Relaxed structures from a DFT study of the reaction Ge2H6(g) → GeH3* + GeH3* (dissociative adsorption; GeH3 goes to the Si atom and GeH3 to the Ge atom) at two bonded surface atoms (bare Si and bare Ge) on otherwise H-covered Si(110)

They can include metastable forms and reference structures, such as a clean host or a free molecule. Learned potentials proposed many of the starting structures, and made any amorphous part.

A slab (GeH22Si59), relaxed in r2SCAN+rVV10 with the first 24 atoms held:
82
Lattice="11.5311 0 0 0 10.8716 0 0 0 27.5" pbc="T T F"
H 0 0.499 6
H 3.844 0.499 6
H 7.687 0.499 6
H 1.922 3.578 6
H 5.766 3.578 6
H 9.609 3.578 6
H 0 5.934 6
H 3.844 5.934 6
H 7.687 5.934 6
H 1.922 9.014 6
H 5.766 9.014 6
H 9.609 9.014 6
Si 0 1.359 7.217
Si 3.844 1.359 7.217
Si 7.687 1.359 7.217
Si 1.922 2.718 7.217
Si 5.766 2.718 7.217
Si 9.609 2.718 7.217
Si 0 6.795 7.217
Si 3.844 6.795 7.217
Si 7.687 6.795 7.217
Si 1.922 8.154 7.217
Si 5.766 8.154 7.217
Si 9.609 8.154 7.217
Si 3.841 0.002 9.137
Si 1.924 4.071 9.131
Si 5.766 4.087 9.122
Si 9.615 4.08 9.13
Si 0.009 5.439 9.134
Si 3.838 5.437 9.129
Si 7.691 5.435 9.129
Si 1.921 9.515 9.132
Si 5.76 9.513 9.13
Si 9.608 9.51 9.13
Si 7.685 10.866 9.122
Si 11.529 10.87 9.13
Si 7.689 1.356 11.036
Si 5.759 2.707 11.029
Si 9.613 2.713 11.042
Si 3.831 6.799 11.045
Si 5.756 8.149 11.046
Si 9.61 8.138 11.041
Si 3.843 1.35 11.072
Si 0.003 1.353 11.05
Si 1.923 2.715 11.052
Si 0.009 6.798 11.057
Si 7.677 6.789 11.051
Si 1.928 8.181 11.069
Si 7.708 10.823 12.92
Si 0.009 0.006 12.979
Si 3.905 0.063 13.046
Si 1.904 4.054 12.982
Si 5.731 4.096 12.96
Si 9.599 4.071 12.959
Si 3.805 5.441 12.963
Si 7.682 5.424 12.971
Si 11.527 5.429 12.971
Si 5.767 9.503 12.966
Si 9.641 9.49 12.958
Si 1.96 9.553 13
Si 5.548 2.336 14.48
Si 7.632 1.34 14.817
Si 11.498 1.387 14.88
Si 1.928 2.678 14.881
Si 9.552 2.701 14.862
Si 0.008 6.802 14.877
Si 3.843 6.803 14.877
Si 7.687 6.794 14.876
Si 5.77 8.14 14.879
Si 9.612 8.135 14.876
Si 1.927 8.155 14.891
Ge 3.739 1.102 15.326
H 7.567 0.473 16.031
H 11.487 0.502 16.086
H 1.847 3.59 16.066
H 9.516 3.564 16.081
H 0.015 5.934 16.094
H 3.853 5.91 16.078
H 7.683 5.911 16.084
H 1.913 8.999 16.123
H 5.777 9.007 16.095
H 9.601 9.018 16.083

A slab (Ge3H28Si59), relaxed in r2SCAN+rVV10 with the first 24 atoms held:
90
Lattice="11.5311 0 0 0 10.8716 0 0 0 27.5" pbc="T T F"
H 0 0.499 6
H 3.844 0.499 6
H 7.687 0.499 6
H 1.922 3.578 6
H 5.766 3.578 6
H 9.609 3.578 6
H 0 5.934 6
H 3.844 5.934 6
H 7.687 5.934 6
H 1.922 9.014 6
H 5.766 9.014 6
H 9.609 9.014 6
Si 0 1.359 7.217
Si 3.844 1.359 7.217
Si 7.687 1.359 7.217
Si 1.922 2.718 7.217
Si 5.766 2.718 7.217
Si 9.609 2.718 7.217
Si 0 6.795 7.217
Si 3.844 6.795 7.217
Si 7.687 6.795 7.217
Si 1.922 8.154 7.217
Si 5.766 8.154 7.217
Si 9.609 8.154 7.217
Si 0 -0.001 9.13
Si 3.842 0.003 9.136
Si 1.923 4.074 9.131
Si 5.765 4.083 9.126
Si 9.612 4.079 9.128
Si 0.004 5.436 9.131
Si 3.84 5.436 9.129
Si 7.689 5.435 9.129
Si 1.923 9.515 9.129
Si 5.761 9.514 9.13
Si 9.609 9.514 9.129
Si 7.685 10.869 9.127
Si 0.005 1.358 11.048
Si 7.687 1.358 11.046
Si 5.756 2.707 11.036
Si 9.612 2.713 11.042
Si 3.838 6.801 11.043
Si 7.683 6.797 11.046
Si 9.611 8.149 11.045
Si 3.84 1.344 11.072
Si 1.927 2.717 11.051
Si 0.006 6.797 11.051
Si 1.923 8.168 11.055
Si 5.761 8.156 11.05
Si 5.751 4.103 12.947
Si 7.69 10.846 12.949
Si 0.009 0.007 12.974
Si 3.863 0.051 13.039
Si 1.918 4.053 12.984
Si 9.613 4.078 12.954
Si 0.008 5.431 12.966
Si 3.817 5.441 12.959
Si 7.694 5.432 12.964
Si 1.947 9.538 12.973
Si 5.748 9.516 12.969
Si 9.626 9.511 12.961
Si 5.609 2.456 14.61
Si 7.677 1.371 14.846
Si 0.009 1.387 14.876
Si 1.978 2.669 14.878
Si 9.604 2.713 14.86
Si 0.005 6.802 14.872
Si 3.835 6.81 14.869
Si 7.691 6.809 14.865
Si 5.765 8.144 14.88
Si 9.616 8.146 14.871
Si 1.918 8.159 14.876
Ge 3.78 1.079 15.264
H 5.708 3.676 15.942
H 7.619 0.518 16.074
H 11.512 0.505 16.085
H 1.9 3.581 16.067
H 9.59 3.591 16.072
H 0.005 5.937 16.092
H 3.821 5.925 16.078
H 7.71 5.932 16.079
H 1.913 9.009 16.105
H 5.776 9.002 16.105
H 9.604 9.018 16.087
Ge 6.057 3.749 17.51
H 7.571 3.589 17.552
H 5.659 5.182 17.846
H 5.395 0.683 18.399
H 3.359 2.16 18.418
Ge 4.844 2.061 18.713
H 5.099 2.399 20.182

A slab (Ge3H28Si59), relaxed in r2SCAN+rVV10 with the first 24 atoms held:
90
Lattice="11.5311 0 0 0 10.8716 0 0 0 27.5" pbc="T T F"
H 0 0.499 6
H 3.844 0.499 6
H 7.687 0.499 6
H 1.922 3.578 6
H 5.766 3.578 6
H 9.609 3.578 6
H 0 5.934 6
H 3.844 5.934 6
H 7.687 5.934 6
H 1.922 9.014 6
H 5.766 9.014 6
H 9.609 9.014 6
Si 0 1.359 7.217
Si 3.844 1.359 7.217
Si 7.687 1.359 7.217
Si 1.922 2.718 7.217
Si 5.766 2.718 7.217
Si 9.609 2.718 7.217
Si 0 6.795 7.217
Si 3.844 6.795 7.217
Si 7.687 6.795 7.217
Si 1.922 8.154 7.217
Si 5.766 8.154 7.217
Si 9.609 8.154 7.217
Si 3.843 0.004 9.137
Si 1.922 4.073 9.132
Si 5.766 4.082 9.127
Si 9.612 4.079 9.128
Si 0.004 5.437 9.132
Si 3.841 5.434 9.126
Si 7.689 5.435 9.13
Si 1.923 9.515 9.129
Si 5.762 9.515 9.129
Si 9.609 9.513 9.13
Si 0 10.87 9.13
Si 7.686 10.868 9.127
Si 0.005 1.355 11.05
Si 7.688 1.357 11.045
Si 5.757 2.703 11.037
Si 9.613 2.712 11.041
Si 3.839 6.802 11.036
Si 7.683 6.798 11.047
Si 9.611 8.15 11.048
Si 5.762 8.157 11.049
Si 3.839 1.342 11.076
Si 1.926 2.715 11.051
Si 0.007 6.798 11.052
Si 1.924 8.169 11.056
Si 5.752 4.099 12.948
Si 3.819 5.437 12.945
Si 0.01 0.004 12.976
Si 3.861 0.057 13.05
Si 1.919 4.05 12.984
Si 9.614 4.077 12.953
Si 0.01 5.429 12.965
Si 7.693 5.43 12.964
Si 1.949 9.537 12.976
Si 5.745 9.52 12.966
Si 9.624 9.509 12.966
Si 7.689 10.848 12.95
Si 5.611 2.461 14.626
Si 7.68 1.374 14.848
Si 3.838 6.808 14.848
Si 0.014 1.387 14.876
Si 1.984 2.668 14.882
Si 9.61 2.712 14.858
Si 0.005 6.797 14.874
Si 7.687 6.805 14.866
Si 5.764 8.145 14.873
Si 9.615 8.14 14.876
Si 1.918 8.153 14.876
Ge 3.784 1.078 15.286
H 5.699 3.726 15.927
H 3.829 5.9 16.039
H 7.625 0.517 16.073
H 11.512 0.507 16.086
H 1.896 3.586 16.068
H 9.601 3.592 16.068
H 0.007 5.932 16.094
H 7.69 5.93 16.084
H 1.923 8.998 16.109
H 5.769 9.002 16.098
H 9.601 9.008 16.095
Ge 6.092 3.622 17.484
H 7.614 3.589 17.489
H 5.517 2.279 17.913
H 5.596 6.811 17.979
H 3.614 5.407 18.607
Ge 5.128 5.516 18.618
H 5.643 5.424 20.053

A slab (Ge3H28Si59), relaxed in r2SCAN+rVV10 with the first 24 atoms held:
90
Lattice="11.5311 0 0 0 10.8716 0 0 0 27.5" pbc="T T F"
H 0 0.499 6
H 3.844 0.499 6
H 7.687 0.499 6
H 1.922 3.578 6
H 5.766 3.578 6
H 9.609 3.578 6
H 0 5.934 6
H 3.844 5.934 6
H 7.687 5.934 6
H 1.922 9.014 6
H 5.766 9.014 6
H 9.609 9.014 6
Si 0 1.359 7.217
Si 3.844 1.359 7.217
Si 7.687 1.359 7.217
Si 1.922 2.718 7.217
Si 5.766 2.718 7.217
Si 9.609 2.718 7.217
Si 0 6.795 7.217
Si 3.844 6.795 7.217
Si 7.687 6.795 7.217
Si 1.922 8.154 7.217
Si 5.766 8.154 7.217
Si 9.609 8.154 7.217
Si 0.002 0 9.128
Si 3.846 0.004 9.138
Si 7.682 0.001 9.13
Si 1.926 4.076 9.131
Si 5.763 4.073 9.14
Si 9.607 4.077 9.127
Si 0 5.43 9.125
Si 3.845 5.435 9.13
Si 7.685 5.432 9.126
Si 1.924 9.516 9.126
Si 5.764 9.513 9.13
Si 9.608 9.519 9.125
Si 0.003 1.368 11.039
Si 9.605 2.711 11.04
Si 3.843 6.795 11.049
Si 7.69 6.796 11.037
Si 11.526 6.794 11.036
Si 1.918 8.15 11.037
Si 5.767 8.149 11.046
Si 9.61 8.158 11.038
Si 3.848 1.351 11.073
Si 7.679 1.36 11.05
Si 1.93 2.718 11.052
Si 5.761 2.725 11.076
Si 11.521 5.427 12.947
Si 9.616 9.529 12.949
Si 0.002 0.017 12.957
Si 1.92 4.086 12.966
Si 5.766 4.102 12.999
Si 9.607 4.064 12.957
Si 7.7 5.437 12.952
Si 3.838 5.455 12.982
Si 1.907 9.511 12.95
Si 5.773 9.489 12.977
Si 3.845 10.835 12.984
Si 7.683 10.869 12.966
Ge 3.846 1.347 14.931
Si 7.678 1.369 14.871
Si 11.529 1.374 14.877
Si 1.906 2.73 14.879
Si 5.782 2.741 14.916
Si 9.602 2.707 14.875
Si 3.82 6.833 14.893
Si 7.73 6.804 14.852
Si 11.515 6.788 14.852
Si 1.881 8.148 14.854
Si 5.79 8.117 14.892
Si 9.625 8.168 14.852
H 0.006 0.493 16.086
H 7.673 0.503 16.091
H 1.904 3.6 16.095
H 9.597 3.588 16.084
H 7.825 5.933 16.059
H 11.509 5.926 16.073
H 3.751 5.951 16.097
H 1.793 9.022 16.059
H 5.857 9.003 16.092
H 9.627 9.028 16.074
Ge 3.887 0.299 17.132
Ge 5.737 3.775 17.078
H 5.91 5.285 17.098
H 3.716 9.659 17.129
H 4.393 3.453 17.732
H 5.227 0.627 17.79
H 6.843 3.155 17.933
H 2.769 0.917 17.97

A slab (Ge3H28Si59), relaxed in r2SCAN+rVV10 with the first 24 atoms held:
90
Lattice="11.5311 0 0 0 10.8716 0 0 0 27.5" pbc="T T F"
H 0 0.499 6
H 3.844 0.499 6
H 7.687 0.499 6
H 1.922 3.578 6
H 5.766 3.578 6
H 9.609 3.578 6
H 0 5.934 6
H 3.844 5.934 6
H 7.687 5.934 6
H 1.922 9.014 6
H 5.766 9.014 6
H 9.609 9.014 6
Si 0 1.359 7.217
Si 3.844 1.359 7.217
Si 7.687 1.359 7.217
Si 1.922 2.718 7.217
Si 5.766 2.718 7.217
Si 9.609 2.718 7.217
Si 0 6.795 7.217
Si 3.844 6.795 7.217
Si 7.687 6.795 7.217
Si 1.922 8.154 7.217
Si 5.766 8.154 7.217
Si 9.609 8.154 7.217
Si 0.002 0 9.128
Si 3.846 0.004 9.138
Si 7.683 0.002 9.13
Si 1.927 4.075 9.131
Si 5.763 4.073 9.14
Si 9.607 4.077 9.127
Si 0 5.43 9.125
Si 3.845 5.435 9.131
Si 7.686 5.432 9.126
Si 1.924 9.516 9.126
Si 5.764 9.513 9.13
Si 9.608 9.519 9.125
Si 0.004 1.368 11.04
Si 9.606 2.711 11.04
Si 3.844 6.795 11.049
Si 7.691 6.797 11.037
Si 11.527 6.794 11.037
Si 1.919 8.15 11.037
Si 5.767 8.149 11.046
Si 9.611 8.158 11.038
Si 3.849 1.351 11.073
Si 7.679 1.36 11.05
Si 1.93 2.718 11.053
Si 5.762 2.725 11.076
Si 11.522 5.427 12.948
Si 9.617 9.529 12.948
Si 0.003 0.017 12.957
Si 1.921 4.086 12.967
Si 5.767 4.102 12.999
Si 9.608 4.064 12.957
Si 7.701 5.438 12.952
Si 3.839 5.455 12.983
Si 1.908 9.511 12.95
Si 5.774 9.489 12.977
Si 3.846 10.835 12.984
Si 7.684 10.868 12.966
Ge 3.847 1.348 14.932
Si -0.001 1.374 14.877
Si 7.679 1.369 14.871
Si 1.907 2.73 14.88
Si 5.783 2.742 14.915
Si 9.603 2.707 14.875
Si 3.82 6.833 14.894
Si 7.732 6.805 14.853
Si 11.516 6.788 14.852
Si 1.882 8.149 14.854
Si 5.791 8.117 14.893
Si 9.626 8.168 14.851
H 0.007 0.494 16.086
H 7.673 0.504 16.092
H 1.905 3.599 16.097
H 9.598 3.588 16.084
H 7.828 5.934 16.06
H 11.51 5.927 16.074
H 3.749 5.952 16.097
H 1.793 9.024 16.059
H 5.858 9.003 16.093
H 9.63 9.029 16.074
Ge 3.893 0.3 17.132
Ge 5.743 3.778 17.076
H 5.9 5.29 17.09
H 3.715 9.661 17.132
H 4.407 3.443 17.74
H 5.237 0.622 17.784
H 6.861 3.172 17.925
H 2.781 0.924 17.975

A slab (Ge3H28Si59), relaxed in r2SCAN+rVV10 with the first 24 atoms held:
90
Lattice="11.5311 0 0 0 10.8716 0 0 0 27.5" pbc="T T F"
H 0 0.499 6
H 3.844 0.499 6
H 7.687 0.499 6
H 1.922 3.578 6
H 5.766 3.578 6
H 9.609 3.578 6
H 0 5.934 6
H 3.844 5.934 6
H 7.687 5.934 6
H 1.922 9.014 6
H 5.766 9.014 6
H 9.609 9.014 6
Si 0 1.359 7.217
Si 3.844 1.359 7.217
Si 7.687 1.359 7.217
Si 1.922 2.718 7.217
Si 5.766 2.718 7.217
Si 9.609 2.718 7.217
Si 0 6.795 7.217
Si 3.844 6.795 7.217
Si 7.687 6.795 7.217
Si 1.922 8.154 7.217
Si 5.766 8.154 7.217
Si 9.609 8.154 7.217
Si 0.002 0 9.128
Si 3.846 0.004 9.138
Si 7.682 0.002 9.13
Si 1.926 4.075 9.131
Si 5.763 4.073 9.14
Si 9.607 4.076 9.127
Si 0 5.43 9.125
Si 3.845 5.435 9.13
Si 7.686 5.432 9.126
Si 1.924 9.516 9.126
Si 5.764 9.513 9.13
Si 9.608 9.519 9.125
Si 0.004 1.368 11.04
Si 9.605 2.71 11.04
Si 3.843 6.795 11.048
Si 7.691 6.797 11.037
Si 11.527 6.794 11.037
Si 1.918 8.15 11.037
Si 5.767 8.149 11.045
Si 9.61 8.158 11.039
Si 3.848 1.351 11.073
Si 7.679 1.359 11.05
Si 1.93 2.718 11.052
Si 5.761 2.725 11.076
Si 11.521 5.426 12.947
Si 9.617 9.529 12.949
Si 0.003 0.017 12.958
Si 1.921 4.086 12.966
Si 5.766 4.103 12.999
Si 9.607 4.063 12.957
Si 7.701 5.438 12.952
Si 3.838 5.455 12.982
Si 1.908 9.51 12.951
Si 5.774 9.49 12.976
Si 3.845 10.835 12.984
Si 7.684 10.869 12.966
Ge 3.847 1.348 14.931
Si 7.678 1.368 14.871
Si 11.529 1.373 14.878
Si 1.906 2.73 14.879
Si 5.782 2.743 14.916
Si 9.602 2.707 14.876
Si 3.822 6.832 14.894
Si 7.731 6.805 14.852
Si 11.515 6.786 14.852
Si 1.882 8.146 14.855
Si 5.791 8.118 14.891
Si 9.626 8.168 14.852
H 0.007 0.494 16.088
H 7.671 0.503 16.091
H 1.904 3.6 16.095
H 9.595 3.588 16.084
H 3.758 5.95 16.097
H 7.826 5.935 16.06
H 11.508 5.924 16.073
H 1.791 9.02 16.06
H 5.859 9.003 16.092
H 9.629 9.029 16.075
Ge 3.893 0.293 17.129
Ge 5.733 3.768 17.082
H 5.938 5.274 17.116
H 3.707 9.655 17.125
H 4.375 3.471 17.719
H 5.242 0.605 17.778
H 6.815 3.117 17.944
H 2.787 0.919 17.977
